Relaxed surfaces of MnNi6Ge6 (P6/mmm)

Miller indices refer to the conventional cell with roughly a = 5.0 Å, c = 7.7 Å. A slab's termination, or an adsorbate's site, needn't be the most stable one. Unless it was free, the lattice is the bulk crystal's, which may come from another functional.

A (10-11) slab (36 Ge, 6 Mn and 36 Ni atoms), relaxed in RPBE with the first 30 atoms held:
78
Lattice="9.3668 0 0 2.8086 9.8528 0 0 0 25.2254" pbc="T T F"
Ge 1.875 4.783 10.359
Ge 3.279 9.709 10.359
Mn 5.154 1.188 11.003
Mn 6.558 6.114 11.003
Ge 9.837 2.519 11.647
Ge 11.242 7.445 11.647
Ni 2.113 0.719 11.971
Ni 2.813 3.183 11.97
Ni 7.494 3.184 11.968
Ni 3.518 5.646 11.971
Ni 4.218 8.109 11.97
Ni 8.899 8.11 11.968
Ge 7.334 0.566 12.287
Ge 5.154 3.85 12.292
Ge 8.738 5.493 12.287
Ge 6.558 8.776 12.292
Ge 3.75 1.582 13.578
Ge 1.57 4.866 13.582
Ge 5.154 6.509 13.578
Ge 2.974 9.792 13.582
Ni 1.409 2.248 13.901
Ni 6.09 2.249 13.9
Ni 6.79 4.713 13.899
Ni 2.813 7.175 13.901
Ni 7.494 7.175 13.9
Ni 8.194 9.639 13.899
Ge 8.433 2.913 14.222
Ge 9.837 7.84 14.222
Mn 3.75 4.245 14.866
Mn 5.154 9.171 14.866
Mn 7.784 3.099 7.64
Mn 9.188 8.026 7.64
Ge 3.424 4.342 7.719
Ge 4.828 9.269 7.719
Ge 6.651 0.761 7.889
Ge 8.056 5.687 7.889
Ni 9.028 0.09 8.113
Ni 10.433 5.017 8.113
Ni 4.344 0.111 8.279
Ni 5.05 2.534 8.282
Ni 5.748 5.037 8.279
Ni 6.455 7.461 8.282
Ge 0.754 2.437 8.421
Ge 2.158 7.364 8.421
Ge 3.026 1.799 9.505
Ge 4.43 6.726 9.505
Ge 6.528 3.473 9.847
Ge 7.932 8.399 9.847
Ni 8.17 1.643 10.034
Ni 8.894 4.135 10.039
Ni 9.574 6.569 10.034
Ni 10.298 9.062 10.039
Ni 4.177 4.124 10.075
Ni 5.582 9.05 10.075
Ge 6.987 0.661 15.549
Ge 8.391 5.588 15.549
Ni 4.679 1.324 15.751
Ni 9.351 1.296 15.794
Ni 10.064 3.805 15.797
Ni 6.083 6.25 15.751
Ni 10.755 6.222 15.794
Ni 11.469 8.732 15.797
Ge 2.223 2.018 16.287
Ge 5.984 3.611 16.292
Ge 3.627 6.944 16.287
Ge 7.388 8.537 16.292
Ni 3.269 0.332 17.519
Ni 4.001 2.899 17.522
Ge 8.279 2.958 17.461
Ni 4.673 5.258 17.519
Ni 5.405 7.825 17.522
Ge 9.684 7.885 17.461
Ni 7.858 0.417 17.722
Ge 2.299 4.657 17.663
Ni 9.262 5.344 17.722
Ge 3.703 9.584 17.663
Ge 5.534 1.072 18.125
Ge 6.938 5.999 18.125

A (10-11) slab with H added as an adsorbate (36 Ge, 1 H, 6 Mn and 36 Ni atoms, net moment 0.3 μB), relaxed in RPBE with the first 40 atoms held:
79
Lattice="9.3668 0 0 2.8086 9.8528 0 0 0 25.2254" pbc="T T F"
Mn 7.784 3.099 6.39
Mn 9.188 8.026 6.39
Ge 3.424 4.342 6.469
Ge 4.828 9.269 6.469
Ge 6.651 0.761 6.639
Ge 8.056 5.687 6.639
Ni 9.028 0.09 6.863
Ni 10.433 5.017 6.863
Ni 4.344 0.111 7.029
Ni 5.05 2.534 7.032
Ni 5.748 5.037 7.029
Ni 6.455 7.461 7.032
Ge 0.754 2.437 7.171
Ge 2.158 7.364 7.171
Ge 3.026 1.799 8.255
Ge 4.43 6.726 8.255
Ge 6.528 3.473 8.597
Ge 7.932 8.399 8.597
Ni 8.17 1.643 8.784
Ni 4.177 4.124 8.825
Ni 8.894 4.135 8.789
Ni 9.574 6.569 8.784
Ni 5.582 9.05 8.825
Ni 10.298 9.062 8.789
Ge 1.875 4.783 9.109
Ge 3.279 9.709 9.109
Mn 5.154 1.188 9.753
Mn 6.558 6.114 9.753
Ge 9.837 2.519 10.397
Ge 11.242 7.445 10.397
Ni 2.113 0.719 10.721
Ni 2.813 3.183 10.72
Ni 7.494 3.184 10.718
Ni 3.518 5.646 10.721
Ni 4.218 8.109 10.72
Ni 8.899 8.11 10.718
Ge 7.334 0.566 11.037
Ge 5.154 3.85 11.042
Ge 8.738 5.493 11.037
Ge 6.558 8.776 11.042
Ge 3.719 1.566 12.342
Ge 2.977 9.785 12.338
Ge 1.583 4.859 12.352
Ge 5.121 6.511 12.353
Ni 7.504 7.046 12.485
Ni 6.068 2.181 12.572
Ni 8.171 9.581 12.639
Ni 1.428 2.232 12.667
Ni 2.826 7.171 12.668
Ni 6.645 4.623 12.826
Ge 8.398 2.93 13.016
Ge 9.798 7.819 13.021
Mn 3.743 4.214 13.762
Mn 5.133 9.18 13.753
Ge 6.967 0.676 14.293
Ge 8.382 5.593 14.299
Ni 4.627 1.228 14.509
Ni 9.337 1.301 14.532
Ni 10.11 3.8 14.549
Ni 6.119 6.491 14.508
Ni 11.444 8.746 14.539
Ni 10.785 6.229 14.578
Ge 7.395 8.577 15.041
Ge 2.217 1.94 15.088
Ge 6.014 3.614 15.086
Ge 3.665 7.039 15.09
Ni 3.996 2.921 16.24
Ge 8.323 2.954 16.229
Ni 4.69 5.292 16.23
Ge 9.662 7.897 16.205
Ge 3.644 9.613 16.418
Ni 3.323 0.321 16.467
Ni 7.824 0.443 16.481
Ge 2.306 4.681 16.459
Ni 9.262 5.34 16.472
Ni 5.464 7.849 16.486
Ge 5.55 1.164 16.917
Ge 6.939 5.946 16.893
H 6.245 8.896 17.475

A (10-11) slab with H added as an adsorbate (36 Ge, 1 H, 6 Mn and 36 Ni atoms, net moment 0.2 μB), relaxed in RPBE with the first 38 atoms held:
79
Lattice="9.3668 0 0 2.8086 9.8528 0 0 0 25.2254" pbc="T T F"
Ge 5.534 1.072 5.85
Ge 6.938 5.999 5.85
Ni 7.858 0.417 6.253
Ge 2.299 4.657 6.313
Ni 9.262 5.344 6.253
Ge 3.703 9.584 6.313
Ni 3.269 0.332 6.456
Ni 4.001 2.899 6.453
Ge 8.279 2.958 6.515
Ni 4.673 5.258 6.456
Ni 5.405 7.825 6.453
Ge 9.684 7.885 6.515
Ge 2.223 2.018 7.688
Ge 5.984 3.611 7.684
Ge 3.627 6.944 7.688
Ge 7.388 8.537 7.684
Ni 4.679 1.324 8.224
Ni 9.351 1.296 8.181
Ni 10.064 3.805 8.178
Ni 6.083 6.25 8.224
Ni 10.755 6.222 8.181
Ni 11.469 8.732 8.178
Ge 6.987 0.661 8.426
Ge 8.391 5.588 8.426
Mn 3.75 4.245 9.109
Mn 5.154 9.171 9.109
Ge 8.433 2.913 9.753
Ge 9.837 7.84 9.753
Ni 1.409 2.248 10.074
Ni 6.09 2.249 10.076
Ni 6.79 4.713 10.077
Ni 2.813 7.175 10.074
Ni 7.494 7.175 10.076
Ni 8.194 9.639 10.077
Ge 3.75 1.582 10.397
Ge 1.57 4.866 10.393
Ge 5.154 6.509 10.397
Ge 2.974 9.792 10.393
Ge 7.344 0.572 11.706
Ge 5.157 3.877 11.67
Ge 8.749 5.503 11.7
Ge 6.569 8.805 11.674
Ni 2.806 3.366 11.84
Ni 4.215 8.293 11.824
Ni 7.581 3.192 11.951
Ni 8.979 8.122 11.957
Ni 2.303 0.887 12.262
Ni 3.728 5.812 12.277
Ge 9.892 2.514 12.431
Ge 11.31 7.442 12.422
Mn 5.172 1.169 13.106
Mn 6.578 6.074 13.104
Ge 1.88 4.769 13.673
Ge 3.293 9.7 13.676
Ni 8.094 1.606 13.933
Ni 4.135 3.917 13.913
Ni 9.535 6.529 13.912
Ni 5.536 8.856 13.892
Ni 8.858 4.099 13.992
Ni 10.295 9.013 13.985
Ge 6.491 3.443 14.07
Ge 7.916 8.35 14.094
Ge 3.013 1.738 14.592
Ge 4.423 6.633 14.597
Ge 0.69 2.42 15.612
Ge 2.123 7.35 15.621
Ni 4.328 0.033 15.697
Ni 6.465 7.384 15.721
Ni 5.068 2.497 15.826
Ni 5.712 4.912 15.828
Ni 9.027 0.086 15.896
Ni 10.374 5.012 15.899
Ge 6.643 0.667 16.068
Ge 8.035 5.624 16.088
Ge 3.322 4.333 16.237
Mn 7.716 3.034 16.342
Mn 9.141 7.949 16.338
Ge 4.83 9.226 16.274
H 5.95 3.531 16.833

A (10-11) slab with H added as an adsorbate (36 Ge, 1 H, 6 Mn and 36 Ni atoms, net moment 0.3 μB), relaxed in RPBE with the first 38 atoms held:
79
Lattice="9.3668 0 0 2.8086 9.8528 0 0 0 25.2254" pbc="T T F"
Ge 5.534 1.072 5.85
Ge 6.938 5.999 5.85
Ni 7.858 0.417 6.253
Ge 2.299 4.657 6.313
Ni 9.262 5.344 6.253
Ge 3.703 9.584 6.313
Ni 3.269 0.332 6.456
Ni 4.001 2.899 6.453
Ge 8.279 2.958 6.515
Ni 4.673 5.258 6.456
Ni 5.405 7.825 6.453
Ge 9.684 7.885 6.515
Ge 2.223 2.018 7.688
Ge 5.984 3.611 7.684
Ge 3.627 6.944 7.688
Ge 7.388 8.537 7.684
Ni 4.679 1.324 8.224
Ni 9.351 1.296 8.181
Ni 10.064 3.805 8.178
Ni 6.083 6.25 8.224
Ni 10.755 6.222 8.181
Ni 11.469 8.732 8.178
Ge 6.987 0.661 8.426
Ge 8.391 5.588 8.426
Mn 3.75 4.245 9.109
Mn 5.154 9.171 9.109
Ge 8.433 2.913 9.753
Ge 9.837 7.84 9.753
Ni 1.409 2.248 10.074
Ni 6.09 2.249 10.076
Ni 6.79 4.713 10.077
Ni 2.813 7.175 10.074
Ni 7.494 7.175 10.076
Ni 8.194 9.639 10.077
Ge 3.75 1.582 10.397
Ge 1.57 4.866 10.393
Ge 5.154 6.509 10.397
Ge 2.974 9.792 10.393
Ge 7.354 0.569 11.702
Ge 5.16 3.876 11.674
Ge 8.749 5.502 11.708
Ge 6.567 8.795 11.671
Ni 2.798 3.351 11.843
Ni 4.22 8.251 11.866
Ni 7.55 3.196 11.97
Ni 8.962 8.11 11.968
Ni 2.205 0.841 12.12
Ni 3.705 5.791 12.264
Ge 9.88 2.536 12.412
Ge 11.294 7.428 12.417
Mn 5.162 1.173 13.012
Mn 6.613 6.081 13.135
Ge 1.885 4.784 13.681
Ge 3.297 9.689 13.669
Ni 8.165 1.61 13.929
Ni 4.133 3.895 13.896
Ni 9.513 6.553 13.948
Ni 5.585 9.01 13.899
Ni 8.866 4.113 13.99
Ni 10.315 9.032 13.961
Ge 6.487 3.361 14.13
Ge 7.941 8.456 14.127
Ge 2.975 1.741 14.431
Ge 4.426 6.692 14.53
Ge 0.74 2.423 15.59
Ge 2.136 7.354 15.608
Ni 5.733 4.967 15.678
Ni 6.478 7.424 15.683
Ni 4.262 0.109 15.819
Ni 4.97 2.481 15.838
Ni 9.066 0.065 15.9
Ni 10.43 5.016 15.899
Ge 6.691 0.695 15.995
Ge 8.038 5.633 16.084
Mn 7.747 3.047 16.347
Ge 3.417 4.361 16.27
Mn 9.15 7.977 16.346
Ge 4.812 9.184 16.298
H 4.188 1.409 16.801

A (10-11) slab (36 Ge, 6 Mn and 36 Ni atoms), relaxed in RPBE with the first 40 atoms held:
78
Lattice="9.3668 0 0 2.8086 9.8528 0 0 0 25.2254" pbc="T T F"
Mn 7.784 3.099 6.39
Mn 9.188 8.026 6.39
Ge 3.424 4.342 6.469
Ge 4.828 9.269 6.469
Ge 6.651 0.761 6.639
Ge 8.056 5.687 6.639
Ni 9.028 0.09 6.863
Ni 10.433 5.017 6.863
Ni 4.344 0.111 7.029
Ni 5.05 2.534 7.032
Ni 5.748 5.037 7.029
Ni 6.455 7.461 7.032
Ge 0.754 2.437 7.171
Ge 2.158 7.364 7.171
Ge 3.026 1.799 8.255
Ge 4.43 6.726 8.255
Ge 6.528 3.473 8.597
Ge 7.932 8.399 8.597
Ni 8.17 1.643 8.784
Ni 4.177 4.124 8.825
Ni 8.894 4.135 8.789
Ni 9.574 6.569 8.784
Ni 5.582 9.05 8.825
Ni 10.298 9.062 8.789
Ge 1.875 4.783 9.109
Ge 3.279 9.709 9.109
Mn 5.154 1.188 9.753
Mn 6.558 6.114 9.753
Ge 9.837 2.519 10.397
Ge 11.242 7.445 10.397
Ni 2.113 0.719 10.721
Ni 2.813 3.183 10.72
Ni 7.494 3.184 10.718
Ni 3.518 5.646 10.721
Ni 4.218 8.109 10.72
Ni 8.899 8.11 10.718
Ge 7.334 0.566 11.037
Ge 5.154 3.85 11.042
Ge 8.738 5.493 11.037
Ge 6.558 8.776 11.042
Ge 1.58 4.854 12.342
Ge 2.984 9.781 12.342
Ge 3.708 1.564 12.36
Ge 5.112 6.49 12.36
Ni 6.077 2.079 12.456
Ni 7.482 7.006 12.458
Ni 1.411 2.235 12.664
Ni 2.816 7.161 12.664
Ni 6.61 4.562 12.849
Ni 8.016 9.491 12.848
Ge 8.374 2.905 13.023
Ge 9.778 7.831 13.022
Mn 3.752 4.226 13.788
Mn 5.158 9.144 13.777
Ge 6.974 0.668 14.29
Ge 8.379 5.592 14.291
Ni 4.741 1.491 14.509
Ni 10.067 3.821 14.531
Ni 6.145 6.411 14.51
Ni 11.469 8.749 14.53
Ni 9.349 1.308 14.561
Ni 10.754 6.233 14.56
Ge 2.222 2.05 15.054
Ge 3.625 6.979 15.056
Ge 6.02 3.634 15.166
Ge 7.422 8.561 15.161
Ge 9.727 7.885 16.248
Ni 3.28 0.377 16.262
Ni 3.977 2.942 16.335
Ge 8.325 2.959 16.253
Ni 4.681 5.304 16.261
Ni 5.381 7.872 16.331
Ni 7.86 0.426 16.477
Ge 2.288 4.693 16.473
Ni 9.264 5.352 16.478
Ge 3.694 9.622 16.47
Ge 5.528 1.095 16.898
Ge 6.931 6.024 16.896

A (10-11) slab with CH3 added as an adsorbate (1 C, 36 Ge, 3 H, 6 Mn and 36 Ni atoms, net moment 0.4 μB), relaxed in RPBE with the first 38 atoms held:
82
Lattice="9.3668 0 0 2.8086 9.8528 0 0 0 25.2254" pbc="T T F"
Ge 5.534 1.072 5.85
Ge 6.938 5.999 5.85
Ni 7.858 0.417 6.253
Ge 2.299 4.657 6.313
Ni 9.262 5.344 6.253
Ge 3.703 9.584 6.313
Ni 3.269 0.332 6.456
Ni 4.001 2.899 6.453
Ge 8.279 2.958 6.515
Ni 4.673 5.258 6.456
Ni 5.405 7.825 6.453
Ge 9.684 7.885 6.515
Ge 2.223 2.018 7.688
Ge 5.984 3.611 7.684
Ge 3.627 6.944 7.688
Ge 7.388 8.537 7.684
Ni 4.679 1.324 8.224
Ni 9.351 1.296 8.181
Ni 10.064 3.805 8.178
Ni 6.083 6.25 8.224
Ni 10.755 6.222 8.181
Ni 11.469 8.732 8.178
Ge 6.987 0.661 8.426
Ge 8.391 5.588 8.426
Mn 3.75 4.245 9.109
Mn 5.154 9.171 9.109
Ge 8.433 2.913 9.753
Ge 9.837 7.84 9.753
Ni 1.409 2.248 10.074
Ni 6.09 2.249 10.076
Ni 6.79 4.713 10.077
Ni 2.813 7.175 10.074
Ni 7.494 7.175 10.076
Ni 8.194 9.639 10.077
Ge 3.75 1.582 10.397
Ge 1.57 4.866 10.393
Ge 5.154 6.509 10.397
Ge 2.974 9.792 10.393
Ge 7.351 0.58 11.714
Ge 5.175 3.866 11.688
Ge 8.754 5.496 11.706
Ge 6.566 8.804 11.669
Ni 2.811 3.36 11.829
Ni 4.212 8.287 11.832
Ni 8.976 8.125 11.949
Ni 7.561 3.195 11.976
Ni 2.294 0.886 12.249
Ni 3.7 5.801 12.237
Ge 9.895 2.526 12.423
Ge 11.302 7.441 12.414
Mn 5.165 1.185 13.091
Mn 6.58 6.063 13.094
Ge 1.896 4.766 13.676
Ge 3.297 9.701 13.67
Ni 4.147 3.937 13.888
Ni 9.531 6.538 13.903
Ni 5.541 8.869 13.889
Ni 8.146 1.609 13.953
Ni 8.892 4.097 14.013
Ni 10.289 9.027 13.968
Ge 7.922 8.366 14.081
Ge 6.556 3.413 14.171
Ge 4.404 6.676 14.531
Ge 2.983 1.741 14.565
Ge 10.041 2.422 15.614
Ge 2.136 7.349 15.609
Ni 4.315 0.035 15.692
Ni 5.033 2.466 15.715
Ni 5.7 4.985 15.681
Ni 6.479 7.395 15.701
Ni 9.014 0.02 15.888
Ni 10.443 5.076 15.883
Ge 6.631 0.691 16.042
Ge 8.033 5.591 16.046
Ge 3.406 4.313 16.269
Mn 9.123 7.949 16.334
Ge 4.826 9.22 16.27
Mn 7.735 3.015 16.557
C 7.781 3.053 18.595
H 6.799 3.406 18.942
H 7.968 2.04 18.978
H 8.568 3.731 18.952

A (10-11) slab with CH3 added as an adsorbate (1 C, 36 Ge, 3 H, 6 Mn and 36 Ni atoms, net moment 0.1 μB), relaxed in RPBE with the first 40 atoms held:
82
Lattice="9.3668 0 0 2.8086 9.8528 0 0 0 25.2254" pbc="T T F"
Mn 7.784 3.099 6.39
Mn 9.188 8.026 6.39
Ge 3.424 4.342 6.469
Ge 4.828 9.269 6.469
Ge 6.651 0.761 6.639
Ge 8.056 5.687 6.639
Ni 9.028 0.09 6.863
Ni 10.433 5.017 6.863
Ni 4.344 0.111 7.029
Ni 5.05 2.534 7.032
Ni 5.748 5.037 7.029
Ni 6.455 7.461 7.032
Ge 0.754 2.437 7.171
Ge 2.158 7.364 7.171
Ge 3.026 1.799 8.255
Ge 4.43 6.726 8.255
Ge 6.528 3.473 8.597
Ge 7.932 8.399 8.597
Ni 8.17 1.643 8.784
Ni 4.177 4.124 8.825
Ni 8.894 4.135 8.789
Ni 9.574 6.569 8.784
Ni 5.582 9.05 8.825
Ni 10.298 9.062 8.789
Ge 1.875 4.783 9.109
Ge 3.279 9.709 9.109
Mn 5.154 1.188 9.753
Mn 6.558 6.114 9.753
Ge 9.837 2.519 10.397
Ge 11.242 7.445 10.397
Ni 2.113 0.719 10.721
Ni 2.813 3.183 10.72
Ni 7.494 3.184 10.718
Ni 3.518 5.646 10.721
Ni 4.218 8.109 10.72
Ni 8.899 8.11 10.718
Ge 7.334 0.566 11.037
Ge 5.154 3.85 11.042
Ge 8.738 5.493 11.037
Ge 6.558 8.776 11.042
Ge 3.711 1.549 12.344
Ge 2.98 9.78 12.338
Ge 1.569 4.856 12.373
Ge 5.112 6.506 12.357
Ni 6.078 2.107 12.483
Ni 7.491 7.016 12.458
Ni 1.425 2.267 12.673
Ni 2.791 7.131 12.667
Ni 6.646 4.588 12.824
Ni 8.075 9.502 12.775
Ge 8.392 2.917 13.023
Ge 9.784 7.808 13.037
Mn 3.817 4.156 13.645
Mn 5.16 9.167 13.756
Ge 6.971 0.664 14.286
Ge 8.388 5.603 14.299
Ni 9.339 1.3 14.535
Ni 4.712 1.382 14.492
Ni 6.161 6.437 14.496
Ni 11.456 8.752 14.523
Ni 10.065 3.817 14.61
Ni 10.754 6.236 14.658
Ge 3.632 7.012 15.03
Ge 2.201 2.012 15.06
Ge 6.009 3.61 15.092
Ge 7.399 8.579 15.138
Ni 3.982 2.941 16.236
Ge 8.261 2.944 16.213
Ni 4.661 5.29 16.169
Ge 9.682 7.93 16.225
Ni 3.266 0.376 16.299
Ni 5.359 7.88 16.328
Ni 7.845 0.443 16.477
Ge 2.293 4.68 16.46
Ni 9.133 5.366 16.513
Ge 3.672 9.632 16.483
Ge 5.508 1.116 16.906
Ge 6.834 6.036 16.92
C 1.512 4.912 18.351
H 9.809 5.196 18.473
H 2.115 5.694 18.828
H 1.655 3.948 18.852

A (10-11) slab (36 Ge, 6 Mn and 36 Ni atoms), relaxed in RPBE with the first 38 atoms held:
78
Lattice="9.3668 0 0 2.8086 9.8528 0 0 0 25.2254" pbc="T T F"
Ge 5.534 1.072 5.85
Ge 6.938 5.999 5.85
Ni 7.858 0.417 6.253
Ge 2.299 4.657 6.313
Ni 9.262 5.344 6.253
Ge 3.703 9.584 6.313
Ni 3.269 0.332 6.456
Ni 4.001 2.899 6.453
Ge 8.279 2.958 6.515
Ni 4.673 5.258 6.456
Ni 5.405 7.825 6.453
Ge 9.684 7.885 6.515
Ge 2.223 2.018 7.688
Ge 5.984 3.611 7.684
Ge 3.627 6.944 7.688
Ge 7.388 8.537 7.684
Ni 4.679 1.324 8.224
Ni 9.351 1.296 8.181
Ni 10.064 3.805 8.178
Ni 6.083 6.25 8.224
Ni 10.755 6.222 8.181
Ni 11.469 8.732 8.178
Ge 6.987 0.661 8.426
Ge 8.391 5.588 8.426
Mn 3.75 4.245 9.109
Mn 5.154 9.171 9.109
Ge 8.433 2.913 9.753
Ge 9.837 7.84 9.753
Ni 1.409 2.248 10.074
Ni 6.09 2.249 10.076
Ni 6.79 4.713 10.077
Ni 2.813 7.175 10.074
Ni 7.494 7.175 10.076
Ni 8.194 9.639 10.077
Ge 3.75 1.582 10.397
Ge 1.57 4.866 10.393
Ge 5.154 6.509 10.397
Ge 2.974 9.792 10.393
Ge 7.35 0.574 11.708
Ge 5.162 3.876 11.673
Ge 8.754 5.501 11.706
Ge 6.566 8.802 11.672
Ni 2.807 3.362 11.83
Ni 4.21 8.288 11.834
Ni 7.574 3.194 11.959
Ni 8.979 8.119 11.959
Ni 2.294 0.882 12.248
Ni 3.699 5.807 12.248
Ge 9.898 2.52 12.425
Ge 11.302 7.445 12.426
Mn 5.163 1.161 13.089
Mn 6.574 6.08 13.1
Ge 1.888 4.769 13.683
Ge 3.293 9.696 13.684
Ni 8.137 1.608 13.928
Ni 4.131 3.934 13.892
Ni 9.537 6.534 13.929
Ni 5.538 8.868 13.893
Ni 8.882 4.101 13.989
Ni 10.285 9.027 13.991
Ge 6.513 3.422 14.092
Ge 7.918 8.352 14.092
Ge 2.999 1.734 14.563
Ge 4.404 6.664 14.557
Ge 0.716 2.421 15.617
Ge 2.123 7.345 15.618
Ni 4.326 0.032 15.696
Ni 5.067 2.466 15.717
Ni 5.728 4.959 15.691
Ni 6.47 7.393 15.715
Ni 9.014 0.083 15.904
Ni 10.418 5.008 15.902
Ge 6.63 0.682 16.118
Ge 8.033 5.607 16.114
Mn 7.722 3.026 16.343
Ge 3.422 4.305 16.269
Mn 9.131 7.95 16.343
Ge 4.827 9.228 16.271
